Relaxed point defects in Sc3InN2 (P63/mmc)

Each is one defect in a periodic cell, named by the atoms that it adds and removes. Nearby atoms may have rearranged, and its site needn't be the most stable one. Unless it was free, the lattice is the bulk crystal's, which may come from another functional.

One N vacancy (In18N35Sc54), relaxed in r2SCAN:
107
Lattice="-9.7084 0 0 4.8542 -8.4078 0 0 0 20.0358" pbc="T T T"
Sc -3.236 -5.605 -0.002
Sc 0 -5.605 -0.001
Sc 3.236 -5.605 -0.002
Sc -4.854 -2.803 -0.001
Sc -1.618 -2.803 -0.001
Sc 1.618 -2.803 -0.001
Sc -6.473 0 -0.001
Sc -3.236 0 -0.001
Sc 0 0 -0.002
N -3.236 -7.474 1.336
N 0 -7.473 1.337
N 3.236 -7.474 1.336
N -4.854 -4.671 1.336
N -1.618 -4.671 1.336
N 1.618 -4.671 1.336
N -6.472 -1.868 1.337
N -3.236 -1.868 1.337
N 0 -1.868 1.336
Sc -4.854 -6.539 2.47
Sc -1.618 -6.539 2.471
Sc 1.618 -6.539 2.471
Sc -6.472 -3.737 2.471
Sc -3.236 -3.737 2.471
Sc 0 -3.737 2.47
Sc -8.091 -0.934 2.471
Sc -4.854 -0.934 2.471
Sc -1.618 -0.934 2.471
In 4.854 -8.406 5.01
In -3.237 -5.606 5.01
In 0 -5.601 5.005
In 3.237 -5.606 5.01
In -4.854 -2.803 5.007
In -1.615 -2.805 5.005
In 1.615 -2.805 5.005
In -6.473 0 5.007
In -3.236 0 5.007
Sc -1.611 -6.544 7.536
Sc 1.611 -6.544 7.536
Sc -6.472 -3.728 7.536
Sc -3.237 -3.728 7.536
Sc 0 -3.737 7.541
Sc -8.083 -0.938 7.536
Sc -4.854 -0.934 7.543
Sc -1.626 -0.938 7.536
Sc -4.854 -6.539 7.562
N -3.242 -7.47 8.692
N 0 -7.476 8.678
N 3.242 -7.47 8.692
N -4.854 -4.678 8.692
N -1.625 -4.675 8.683
N 1.625 -4.675 8.683
N -6.47 -1.867 8.678
N -3.238 -1.867 8.678
N 0 -1.861 8.683
Sc -1.62 -8.406 10.017
Sc 1.62 -8.406 10.017
Sc -3.171 -5.568 9.983
Sc 0 -5.6 10.019
Sc 3.171 -5.568 9.983
Sc -4.854 -2.805 10.017
Sc -1.614 -2.805 10.019
Sc 1.614 -2.805 10.019
Sc 0 -0.075 9.983
N -1.628 -6.543 11.357
N 1.628 -6.543 11.357
N -6.465 -3.743 11.357
N -3.244 -3.743 11.357
N 0 -3.737 11.351
N -8.092 -0.924 11.357
N -4.854 -0.934 11.356
N -1.616 -0.924 11.357
Sc -3.169 -7.512 12.541
Sc 0 -7.477 12.49
Sc 3.169 -7.512 12.541
Sc -1.621 -4.673 12.493
Sc 1.621 -4.673 12.493
Sc -4.854 -4.593 12.541
Sc -6.47 -1.867 12.49
Sc -3.239 -1.867 12.49
Sc 0 -1.865 12.493
In -3.237 -5.605 15.029
In 0 -5.61 15.022
In 3.237 -5.605 15.029
In -8.086 -2.8 15.022
In -4.854 -2.792 15.038
In -1.622 -2.8 15.022
In -6.463 -0.005 15.038
In -3.246 -0.005 15.038
In 0 0 15.029
Sc -3.237 -7.473 17.562
Sc 0 -7.473 17.565
Sc 3.237 -7.473 17.562
Sc -4.854 -4.672 17.562
Sc -1.617 -4.671 17.562
Sc 1.617 -4.671 17.562
Sc -6.473 -1.869 17.565
Sc -3.236 -1.869 17.565
Sc 0 -1.869 17.562
N -4.854 -6.539 18.697
N -1.618 -6.539 18.696
N 1.618 -6.539 18.696
N -6.472 -3.737 18.696
N -3.236 -3.737 18.696
N 0 -3.737 18.696
N -8.091 -0.934 18.696
N -4.854 -0.934 18.698
N -1.618 -0.934 18.696

One In vacancy (In17N36Sc54), relaxed in r2SCAN:
107
Lattice="-9.7084 0 0 4.8542 -8.4078 0 0 0 20.0358" pbc="T T T"
Sc -1.615 -8.405 0.006
Sc 1.615 -8.405 0.006
Sc -3.232 -5.604 0.006
Sc 0 -5.605 0.011
Sc 3.232 -5.604 0.006
Sc -4.854 -2.803 0.008
Sc -1.617 -2.806 0.006
Sc 1.617 -2.806 0.006
Sc 0 0 0.02
N 0 -7.474 1.345
N -4.854 -4.675 1.349
N -1.619 -4.671 1.345
N 1.619 -4.671 1.345
N -6.476 -1.866 1.349
N -3.233 -1.866 1.349
N -3.244 -7.478 1.364
N 3.244 -7.478 1.364
N 0 -1.859 1.364
Sc -4.854 -6.498 2.471
Sc -1.618 -6.54 2.486
Sc 1.618 -6.54 2.486
Sc -6.478 -3.74 2.49
Sc -3.231 -3.74 2.49
Sc 0 -3.737 2.486
Sc -8.054 -0.955 2.471
Sc -1.654 -0.955 2.471
Sc -4.854 -0.928 2.49
In -1.664 -8.403 5.009
In 1.664 -8.403 5.009
In -3.255 -5.647 5.009
In 0 -5.605 5.009
In 3.255 -5.647 5.009
In -4.854 -2.803 5.009
In -1.591 -2.766 5.009
In 1.591 -2.766 5.009
Sc -4.854 -6.498 7.547
Sc -1.618 -6.54 7.531
Sc 1.618 -6.54 7.531
Sc -6.478 -3.74 7.528
Sc -3.231 -3.74 7.528
Sc 0 -3.737 7.531
Sc -8.054 -0.955 7.547
Sc -1.654 -0.955 7.547
Sc -4.854 -0.928 7.528
N -3.244 -7.478 8.654
N 0 -7.474 8.673
N 3.244 -7.478 8.654
N -4.854 -4.675 8.668
N -1.619 -4.671 8.673
N 1.619 -4.671 8.673
N -6.476 -1.866 8.668
N -3.233 -1.866 8.668
N 0 -1.859 8.654
Sc -1.615 -8.405 10.012
Sc 1.615 -8.405 10.012
Sc -3.232 -5.604 10.012
Sc 0 -5.605 10.007
Sc 3.232 -5.604 10.012
Sc -4.854 -2.803 10.01
Sc -1.617 -2.806 10.012
Sc 1.617 -2.806 10.012
Sc 0 0 9.998
N -4.854 -6.539 11.346
N -1.62 -6.54 11.347
N 1.62 -6.54 11.347
N -6.472 -3.736 11.345
N -3.237 -3.736 11.345
N 0 -3.735 11.347
N -8.09 -0.934 11.346
N -4.854 -0.935 11.345
N -1.618 -0.934 11.346
Sc -3.236 -7.474 12.483
Sc 0 -7.472 12.485
Sc 3.236 -7.474 12.483
Sc -4.854 -4.671 12.483
Sc -1.617 -4.672 12.485
Sc 1.617 -4.672 12.485
Sc -6.472 -1.868 12.483
Sc -3.236 -1.868 12.483
Sc 0 -1.868 12.483
In -1.618 -8.407 15.027
In 1.618 -8.407 15.027
In -3.235 -5.606 15.027
In 0 -5.605 15.027
In 3.235 -5.606 15.027
In -4.854 -2.803 15.027
In -1.617 -2.803 15.027
In 1.617 -2.803 15.027
In 0 0 15.027
Sc -3.236 -7.474 17.571
Sc 0 -7.472 17.569
Sc 3.236 -7.474 17.571
Sc -4.854 -4.671 17.57
Sc -1.617 -4.672 17.569
Sc 1.617 -4.672 17.569
Sc -6.472 -1.868 17.57
Sc -3.236 -1.868 17.57
Sc 0 -1.868 17.571
N -4.854 -6.539 18.708
N -1.62 -6.54 18.707
N 1.62 -6.54 18.707
N -6.472 -3.736 18.709
N -3.237 -3.736 18.709
N 0 -3.735 18.707
N -8.09 -0.934 18.708
N -4.854 -0.935 18.709
N -1.618 -0.934 18.708
